Relaxed structures from a DFT study of these cases:
- bulk polar (Pca21) HfO2; stress-free
- bulk fluorite-type NiSi2; stress-free
- a shorted capacitor of polar (Pca21) HfO2 (111) between Si-ended NiSi2(111) electrodes; 6 cation planes thick, fluorite-type NiSi2 strained to fit the film, abrupt single-domain model

They can include metastable forms, forms that only their symmetry keeps from distorting, and reference structures, such as a clean host or a free molecule. Many lattices were held, and may come from another functional. Learned potentials proposed many of the starting structures, and made any amorphous part.

A periodic stack of film and electrode (24 Hf, 12 Ni, 48 O and 24 Si atoms), relaxed in r2SCAN+rVV10 with its third lattice vector free:
108
Lattice="-3.4706 6.1986 0 -7.2375 0 0 2.5883 -1.1973 27.8515" pbc="T T T"
Hf -8.982 3.272 0.149
O -3.375 1.947 0.505
O -6.982 3.163 0.875
O -9.006 5.318 0.944
O -0.707 0.436 1.564
O -4.632 3.675 1.906
O -3.354 -0.031 2.042
O -1.877 3.204 2.265
O -5.496 1.151 2.71
Hf -3.556 2.016 2.733
Hf -7.271 2.117 2.8
Hf -8.645 5.237 2.975
Hf -5.15 5.308 3.02
O -6.921 4.08 3.462
O -1.734 1.195 3.739
O -3.231 5.074 3.822
O -4.104 2.527 4.601
O -8.043 5.829 4.889
O -6.825 2.096 4.983
O -5.337 5.308 5.156
O -1.717 3.281 5.611
Hf -7.006 4.118 5.681
Hf -1.409 1.168 5.846
Hf -3.523 4.201 5.783
Hf -5.157 1.243 5.976
O 0.306 -0.007 6.373
O -5.232 3.321 6.706
O -3.208 1.001 6.771
O -7.585 4.643 7.54
O -0.807 1.741 7.793
O -3.061 4.205 7.925
O -5.337 1.22 8.097
Hf 0.222 0.036 8.605
O -5.186 5.385 8.56
Hf -3.516 0.114 8.717
Hf -4.877 3.273 8.803
Hf -1.391 3.347 8.908
O -3.164 2.104 9.319
O -8.702 5.426 9.643
O -6.685 3.109 9.704
O -0.347 0.551 10.473
O -4.298 3.844 10.731
O -3.049 0.118 10.87
O -1.566 3.321 11.027
O -5.188 1.287 11.457
Hf -6.983 2.225 11.633
Hf -3.26 2.159 11.564
Hf -8.343 5.399 11.733
Hf -4.856 5.46 11.848
O -6.644 4.22 12.283
O -1.439 1.35 12.596
O -2.906 5.152 12.604
O -3.93 2.717 13.375
O -4.244 -0.181 13.677
O -6.481 2.205 13.766
O -5.057 5.482 13.953
O -1.34 3.396 14.364
Hf -6.733 4.277 14.462
Hf -3.16 4.255 14.534
Hf -0.967 1.244 14.655
Hf -4.95 1.312 14.873
O 0.646 0.003 15.013
O -2.904 1.616 15.454
O -4.949 3.695 15.604
Si -8.177 4.919 16.981
Si -2.918 1.743 17.141
Si -6.703 1.824 17.115
Si -4.788 4.626 17.115
Ni -4.797 0.812 17.884
Ni -2.815 3.855 17.876
Ni -1.201 0.587 17.951
Ni -6.58 3.804 18.205
Si 0.697 -0.29 18.721
Si -3.061 -0.298 18.808
Si -1.135 2.722 18.802
Si -4.678 2.839 18.769
Si -4.779 0.771 20.222
Si -2.878 3.848 20.191
Si -1.167 0.66 20.273
Si -6.556 3.843 20.425
Ni 0.698 -0.312 21.104
Ni -4.678 2.829 21.121
Ni -3.024 -0.254 21.244
Ni -1.172 2.753 21.171
Si -6.533 1.775 21.903
Si -4.634 4.906 21.955
Si -8.259 4.83 22.098
Si -2.957 1.784 22.154
Si 0.693 -0.31 23.467
Si -4.715 2.816 23.489
Si -2.989 -0.227 23.638
Si -1.203 2.78 23.567
Ni 0.664 1.777 24.123
Ni -4.596 4.913 24.213
Ni -8.241 4.844 24.454
Ni -3.017 1.833 24.623
Si -1.087 0.754 25.125
Si -6.35 3.775 25.069
Si -4.929 0.754 25.236
Si -2.891 3.949 25.344
O -5.671 3.512 26.597
O -5.546 0.569 26.827
O -3.032 4.145 27.145
O -0.866 2.993 27.302
O -2.999 -0.042 27.373
Hf -8.117 4.981 27.601
Hf -2.564 1.926 27.726
Hf -1.339 -1.172 27.834
